Relaxed structures: Imma MgB7(010) on Fd-3m Ge(110)

1 cell of MgB7(010) on 2 of Ge(110), with [100] along [001]; the film is strained by −1.1% and −5.0% in the plane and +0.8% along its normal. The learned potential PET-MAD placed the film on the substrate, for up to three pairs of terminations. DFT then relaxed up to 6 Å on each side of the interface, with the rest of the substrate held and the rest of the film rigid, and the same atoms of each slab alone.

The interface (112 B, 44 Ge, 4 H and 16 Mg atoms), relaxed in r2SCAN+rVV10:
176
Lattice="0 5.658 0 -8.0016 0 0 0 0 57.6" pbc="T T F"
H -7.991 1.942 7.136
H -3.99 1.942 7.136
H -6 5.136 7.133
H -1.999 5.136 7.133
Ge -7.998 2.852 8.378
Ge -3.997 2.852 8.378
Ge -5.997 4.229 8.378
Ge -1.997 4.229 8.378
Ge -5.998 0.001 10.35
Ge -1.997 0.001 10.35
Ge -7.998 1.418 10.349
Ge -3.997 1.418 10.349
Ge -8 2.829 12.352
Ge -3.999 2.829 12.352
Ge -5.999 4.246 12.352
Ge -1.998 4.246 12.352
Ge -6.001 0 14.353
Ge -2 0 14.353
Ge -4.001 1.415 14.353
Ge 0 1.415 14.353
Ge -4.001 2.829 16.353
Ge 0 2.829 16.353
Ge -6.001 4.244 16.353
Ge -2 4.244 16.353
Ge -6.001 0 18.353
Ge -2 0 18.353
Ge -4.001 1.415 18.353
Ge 0 1.415 18.353
Ge -4.001 2.829 20.354
Ge 0 2.829 20.354
Ge -6.001 4.244 20.354
Ge -2 4.244 20.354
Ge -6.001 0 22.354
Ge -2 0 22.354
Ge -4.001 1.415 22.354
Ge 0 1.415 22.354
Ge -4.005 2.828 24.349
Ge -2.003 4.235 24.346
Ge -0.004 2.823 24.358
Ge -6.009 4.236 24.356
Ge -6.012 0.011 26.343
Ge -3.998 1.414 26.346
Ge -0.014 1.415 26.361
Ge -2.004 5.627 26.357
Ge -4.037 2.879 28.328
Ge -0.091 2.805 28.38
Ge -1.985 4.25 28.429
Ge -5.948 4.396 28.43
Mg -2.636 0.915 29.26
Mg -6.124 2.047 30.06
B -0.678 2.155 30.416
B -5.296 4.938 30.395
B -3.96 2.174 30.512
B -1.985 4.912 30.505
B -3.611 4.946 31.086
B -4.614 0.704 31.195
B -1.318 0.688 31.199
B -2.346 2.163 31.157
B -4.615 3.548 31.261
B -1.328 3.57 31.264
B -6.303 0.19 31.476
B -7.689 1.202 31.496
B -7.683 3.053 31.52
B -6.298 4.046 31.495
B -3.668 0.2 32.67
B -2.29 1.223 32.679
B -2.288 3.032 32.71
B -3.666 4.071 32.699
B -5.316 0.723 32.883
B -0.643 0.694 32.895
B -5.314 3.543 32.91
B -0.639 3.549 32.921
B -7.607 2.121 32.995
B -6.362 4.961 32.986
B -5.906 2.127 33.586
B -0.048 4.957 33.607
B -1.217 2.115 33.819
B -4.739 4.971 33.811
Mg -6.975 0.714 34.713
Mg -3.885 2.13 34.709
Mg -6.97 3.543 34.712
Mg -2.059 4.946 34.715
B -1.171 2.117 35.589
B -4.779 4.966 35.589
B -5.895 2.121 35.856
B -0.051 4.961 35.854
B -5.323 0.71 36.53
B -0.625 0.716 36.526
B -7.566 2.127 36.472
B -5.334 3.549 36.519
B -0.613 3.534 36.519
B -6.384 4.958 36.473
B -3.667 0.196 36.668
B -2.281 1.229 36.669
B -2.281 3.02 36.666
B -3.668 4.062 36.662
B -6.28 0.191 38.009
B -7.668 1.233 38.01
B -7.668 3.026 38.004
B -6.281 4.058 38.004
B -4.625 3.544 38.146
B -1.323 3.537 38.145
B -4.612 0.704 38.155
B -1.333 0.719 38.154
B -2.384 2.128 38.202
B -3.565 4.956 38.2
B -4.053 2.133 38.822
B -1.893 4.95 38.818
B -0.777 2.137 39.082
B -5.172 4.946 39.083
Mg -2.97 0.714 39.962
Mg -6.06 2.117 39.965
Mg -2.974 3.543 39.962
Mg -7.886 4.958 39.958
B -0.778 2.137 40.839
B -5.172 4.946 40.838
B -4.052 2.132 41.103
B -1.894 4.95 41.106
B -2.383 2.129 41.723
B -3.565 4.956 41.722
B -4.614 0.705 41.769
B -1.333 0.72 41.769
B -4.626 3.545 41.776
B -1.322 3.539 41.78
B -6.282 0.191 41.915
B -7.669 1.233 41.911
B -7.668 3.025 41.918
B -6.282 4.058 41.919
B -3.667 0.197 43.254
B -2.28 1.229 43.254
B -2.28 3.02 43.259
B -3.667 4.062 43.26
B -5.324 0.708 43.395
B -0.625 0.715 43.396
B -5.333 3.548 43.403
B -0.611 3.533 43.405
B -7.566 2.127 43.45
B -6.385 4.957 43.451
B -5.894 2.121 44.067
B -0.052 4.962 44.072
B -1.171 2.117 44.333
B -4.778 4.966 44.332
Mg -6.975 0.714 45.212
Mg -3.885 2.13 45.208
Mg -6.97 3.543 45.212
Mg -2.059 4.946 45.215
B -1.18 2.127 46.085
B -4.76 4.956 46.075
B -5.887 2.124 46.295
B -0.052 4.958 46.304
B -7.564 2.128 46.94
B -6.368 4.954 46.925
B -5.327 0.71 46.994
B -0.612 0.72 46.997
B -5.321 3.538 46.987
B -0.614 3.541 46.994
B -3.663 0.199 47.168
B -2.275 1.236 47.169
B -2.273 3.026 47.168
B -3.662 4.06 47.161
B -6.273 0.2 48.44
B -6.271 4.048 48.429
B -7.639 1.231 48.46
B -7.64 3.02 48.457
B -4.634 0.703 48.65
B -4.633 3.552 48.647
B -1.303 0.722 48.654
B -1.299 3.535 48.658
B -3.611 4.984 48.743
B -2.306 2.119 48.784
B -3.962 2.113 49.05
B -1.966 4.974 49.189
B -0.725 2.131 49.503
B -5.209 4.941 49.543
Mg -7.806 4.951 50.003
Mg -3.157 3.645 50.501

The strained slab of Imma MgB7(010) alone (112 B and 16 Mg atoms), relaxed in r2SCAN+rVV10:
128
Lattice="0 5.658 0 -8.0016 0 0 0 0 34.56" pbc="T T F"
Mg -2.437 2.045 6.163
Mg -6.133 2.119 7.171
B -0.712 2.12 7.669
B -3.978 2.119 7.834
B -5.175 4.948 7.974
B -1.977 4.948 8.142
B -1.318 0.726 8.548
B -2.37 2.121 8.486
B -3.604 4.946 8.463
B -4.605 0.737 8.577
B -4.604 3.501 8.578
B -1.317 3.515 8.552
B -6.304 0.213 8.788
B -7.678 1.222 8.789
B -7.677 3.015 8.79
B -6.303 4.023 8.789
B -3.655 0.191 10.044
B -2.276 1.222 10.029
B -2.275 3.013 10.032
B -3.655 4.046 10.044
B -5.318 0.716 10.233
B -0.624 0.699 10.219
B -5.318 3.522 10.237
B -0.624 3.536 10.222
B -7.589 2.118 10.302
B -6.375 4.947 10.294
B -5.906 2.118 10.915
B -0.048 4.947 10.908
B -1.199 2.114 11.141
B -4.74 4.949 11.124
Mg -6.98 0.705 12.03
Mg -3.89 2.12 12.026
Mg -6.976 3.534 12.03
Mg -2.065 4.937 12.033
B -1.176 2.108 12.906
B -4.784 4.957 12.907
B -5.9 2.112 13.174
B -0.056 4.952 13.171
B -5.329 0.701 13.848
B -0.631 0.707 13.844
B -7.572 2.118 13.789
B -5.339 3.54 13.837
B -0.619 3.525 13.837
B -6.389 4.949 13.791
B -3.673 0.187 13.986
B -2.286 1.22 13.987
B -2.287 3.011 13.983
B -3.674 4.053 13.979
B -6.286 0.182 15.327
B -7.674 1.224 15.327
B -7.673 3.017 15.322
B -6.286 4.049 15.322
B -4.617 0.695 15.473
B -1.338 0.71 15.471
B -2.39 2.119 15.519
B -4.631 3.535 15.464
B -1.328 3.528 15.463
B -3.57 4.947 15.518
B -4.059 2.124 16.14
B -1.899 4.941 16.135
B -0.783 2.127 16.4
B -5.178 4.937 16.401
Mg -2.975 0.705 17.28
Mg -6.066 2.108 17.283
Mg -2.979 3.534 17.28
Mg -7.891 4.949 17.276
B -0.783 2.128 18.156
B -5.177 4.937 18.156
B -4.057 2.123 18.421
B -1.899 4.941 18.424
B -2.389 2.12 19.041
B -3.571 4.947 19.039
B -4.62 0.696 19.087
B -1.339 0.711 19.087
B -4.632 3.536 19.093
B -1.328 3.53 19.097
B -6.287 0.182 19.233
B -7.674 1.224 19.229
B -7.674 3.016 19.236
B -6.287 4.049 19.236
B -3.672 0.188 20.572
B -2.286 1.22 20.572
B -2.285 3.011 20.576
B -3.673 4.053 20.577
B -5.329 0.699 20.713
B -0.63 0.706 20.714
B -5.339 3.539 20.721
B -0.616 3.524 20.723
B -7.571 2.118 20.768
B -6.391 4.948 20.769
B -5.9 2.112 21.385
B -0.058 4.953 21.39
B -4.783 4.957 21.65
B -1.177 2.108 21.651
Mg -6.98 0.705 22.53
Mg -3.89 2.12 22.526
Mg -6.976 3.534 22.529
Mg -2.065 4.937 22.532
B -1.186 2.118 23.402
B -4.765 4.947 23.393
B -5.892 2.115 23.613
B -0.057 4.949 23.622
B -6.373 4.945 24.242
B -5.332 0.701 24.311
B -0.617 0.711 24.315
B -7.569 2.119 24.258
B -5.327 3.529 24.305
B -0.62 3.532 24.311
B -3.669 0.19 24.485
B -2.28 1.226 24.487
B -2.278 3.016 24.486
B -3.667 4.051 24.479
B -6.277 4.039 25.746
B -6.279 0.191 25.758
B -7.645 1.222 25.777
B -7.645 3.011 25.774
B -4.64 0.694 25.967
B -1.308 0.713 25.972
B -4.639 3.543 25.965
B -1.304 3.526 25.976
B -2.312 2.11 26.102
B -3.617 4.975 26.06
B -3.967 2.104 26.367
B -1.972 4.965 26.507
B -0.73 2.122 26.82
B -5.214 4.932 26.861
Mg -7.811 4.942 27.321
Mg -3.162 3.636 27.818
